Relaxed surfaces of SrPd4Si (P6/mmm)

Miller indices refer to the conventional cell with roughly a = 5.6 Å, c = 7.9 Å. A slab's termination, or an adsorbate's site, needn't be the most stable one. Unless it was free, the lattice is the bulk crystal's, which may come from another functional.

A (0001) slab (16 Pd, 4 Si and 4 Sr atoms), relaxed in r2SCAN with the first 9 atoms held:
24
Lattice="5.6419 0 0 -2.8209 4.886 0 0 0 29.0846" pbc="T T F"
Sr 0 0 11.68
Si 2.821 1.629 11.68
Si 0 3.257 11.68
Pd 2.821 0 13.425
Pd -1.41 2.443 13.425
Pd 1.41 2.443 13.425
Sr 0 0 15.659
Pd 2.821 1.629 15.659
Pd 0 3.257 15.659
Pd 2.821 1.629 7.717
Pd 0 3.257 7.717
Sr 0 0 7.772
Pd 2.821 0 9.934
Pd -1.41 2.443 9.934
Pd 1.41 2.443 9.934
Pd 2.821 0 17.884
Pd -1.41 2.443 17.884
Pd 1.41 2.443 17.884
Si 2.821 1.629 19.616
Si 0 3.257 19.616
Sr 0 0 19.792
Pd 2.821 0 21.319
Pd -1.41 2.443 21.319
Pd 1.41 2.443 21.319

A (10-11) slab (48 Pd, 12 Si and 12 Sr atoms), relaxed in r2SCAN with the first 26 atoms held:
72
Lattice="9.7561 0 0 -3.2626 10.8018 0 0 0 27.8921" pbc="T T F"
Sr -0.016 2.942 11.864
Sr -1.647 8.343 11.864
Pd 4.862 1.469 12.558
Pd 3.231 6.869 12.558
Pd 2.224 0.672 12.777
Pd 0.593 6.073 12.777
Pd 7.5 0.792 13.033
Pd 6.685 3.493 13.033
Pd 5.869 6.193 13.033
Pd 5.053 8.893 13.033
Si 8.109 5.396 13.252
Si 6.478 10.797 13.252
Sr 3.231 3.923 13.946
Sr 1.6 9.324 13.946
Si 8.109 2.449 14.64
Si 6.478 7.85 14.64
Pd 0.593 1.652 14.859
Pd -0.223 4.353 14.859
Pd -1.039 7.053 14.859
Pd -1.854 9.754 14.859
Pd 5.869 1.773 15.115
Pd 4.238 7.174 15.115
Pd 3.231 0.976 15.334
Pd 1.6 6.377 15.334
Sr 6.478 4.903 16.028
Sr 4.846 10.304 16.028
Sr 3.271 0.99 7.707
Pd 4.774 10.311 8.636
Pd 3.877 3.95 8.656
Pd 6.4 4.86 8.653
Pd 2.16 9.67 8.656
Pd 0.262 1.553 8.898
Pd -0.622 4.228 8.922
Pd -1.444 6.942 8.928
Pd -2.184 9.654 8.902
Si 1.611 3.508 8.96
Si 0.027 8.773 8.956
Sr 4.72 7.325 9.776
Sr 6.518 1.969 9.913
Si 0.076 5.917 10.387
Si 1.647 0.502 10.475
Pd 3.023 2.395 10.684
Pd 2.243 5.081 10.681
Pd 1.415 7.814 10.679
Pd 0.576 10.484 10.678
Pd 7.573 5.236 10.995
Pd 5.92 10.626 10.98
Pd 4.912 4.431 11.111
Pd 3.27 9.831 11.116
Pd 1.561 3.415 16.776
Pd -0.081 8.815 16.781
Pd 8.667 2.62 16.912
Pd 7.014 8.01 16.897
Pd 5.07 0.049 17.208
Pd 4.255 2.762 17.214
Pd 3.415 5.433 17.213
Pd 2.588 8.166 17.211
Si 6.446 1.943 17.417
Si 4.755 7.329 17.505
Sr 1.575 0.476 17.979
Sr 0.11 5.921 18.116
Si 4.803 4.473 18.936
Si 3.22 9.738 18.932
Pd 7.831 0.892 18.994
Pd 7.014 3.592 18.99
Pd 6.275 6.304 18.964
Pd 5.452 9.018 18.971
Pd 2.67 3.576 19.236
Pd -1.569 8.387 19.239
Pd 0.953 9.296 19.236
Pd 0.057 2.936 19.256
Sr 4.822 1.454 20.185

A (10-10) slab (24 Pd, 6 Si and 6 Sr atoms), relaxed in r2SCAN with the first 12 atoms held:
36
Lattice="5.6419 0 0 0 7.9593 0 0 0 28.4294" pbc="T T F"
Sr 2.821 0 12.586
Pd 0 2.234 12.586
Sr 2.821 3.98 12.586
Pd 0 5.725 12.586
Pd 0 0 14.215
Si 0 3.98 14.215
Pd 1.41 2.234 15.029
Pd 4.231 2.234 15.029
Pd 1.41 5.725 15.029
Pd 4.231 5.725 15.029
Pd 2.821 0 15.843
Si 2.821 3.98 15.843
Sr 0 3.98 7.532
Pd 2.821 2.23 7.681
Pd 2.821 5.729 7.681
Sr 0 0 8.093
Si 2.821 3.98 9.162
Pd 2.821 0 9.303
Pd 1.407 2.268 10.1
Pd 4.235 2.268 10.1
Pd 1.407 5.692 10.1
Pd 4.235 5.692 10.1
Si 0 3.98 10.934
Pd 0 0 11.025
Sr 0 0 17.324
Pd 2.821 2.241 17.498
Sr 0 3.98 17.498
Pd 2.821 5.718 17.498
Si 2.821 3.98 19.189
Pd 2.821 0 19.261
Pd 1.383 2.291 19.9
Pd 4.259 2.291 19.9
Pd 1.383 5.669 19.9
Pd 4.259 5.669 19.9
Pd 0 0 20.187
Si 0 3.98 20.73

A (11-22) slab (40 Pd, 10 Si and 10 Sr atoms), relaxed in r2SCAN with the first 14 atoms held:
60
Lattice="9.7561 0 0 0 9.772 0 0 0 26.6246" pbc="T T F"
Pd 1.408 4.886 12.02
Pd 6.685 0 12.303
Pd 0.593 2.443 13.171
Pd 0.593 7.329 13.171
Sr 3.231 0 13.312
Si 8.109 1.629 13.312
Pd 3.231 3.257 13.312
Sr 8.109 4.886 13.312
Pd 3.231 6.515 13.312
Si 8.109 8.143 13.312
Pd 5.869 2.443 13.454
Pd 5.869 7.329 13.454
Pd 9.533 0 14.322
Pd 5.053 4.886 14.604
Pd 0.28 0 7.88
Sr 1.648 4.886 8.508
Si 1.689 1.675 8.597
Si 1.689 8.097 8.597
Pd 3.839 2.546 8.673
Pd 3.839 7.226 8.673
Sr 6.376 0 8.846
Pd 9.191 2.458 8.871
Pd 6.37 3.38 8.929
Pd 6.37 6.392 8.929
Pd 9.191 7.314 8.871
Pd 3.038 0 9.646
Pd 8.39 4.886 10.015
Pd 2.226 2.433 10.859
Pd 2.226 7.339 10.859
Sr 0.026 0 10.975
Pd 4.899 1.649 10.983
Si 0.033 3.255 10.993
Si 0.033 6.517 10.993
Pd 4.899 8.123 10.983
Sr 4.793 4.886 11.112
Pd 7.547 2.452 11.169
Pd 7.547 7.32 11.169
Pd 8.671 2.452 15.456
Sr 1.669 4.886 15.512
Pd 8.671 7.32 15.456
Sr 6.435 0 15.65
Pd 1.563 1.649 15.641
Si 6.429 3.255 15.632
Si 6.429 6.517 15.632
Pd 1.563 8.123 15.641
Pd 4.236 2.433 15.766
Pd 4.236 7.339 15.766
Pd 7.828 4.886 16.61
Pd 3.424 0 16.978
Pd 0.091 3.38 17.696
Pd 0.091 6.392 17.696
Sr 0.085 0 17.778
Pd 7.027 2.458 17.754
Pd 7.027 7.314 17.754
Si 4.773 1.675 18.028
Pd 2.622 2.546 17.951
Pd 2.622 7.226 17.951
Si 4.773 8.097 18.028
Sr 4.813 4.886 18.117
Pd 6.182 0 18.745
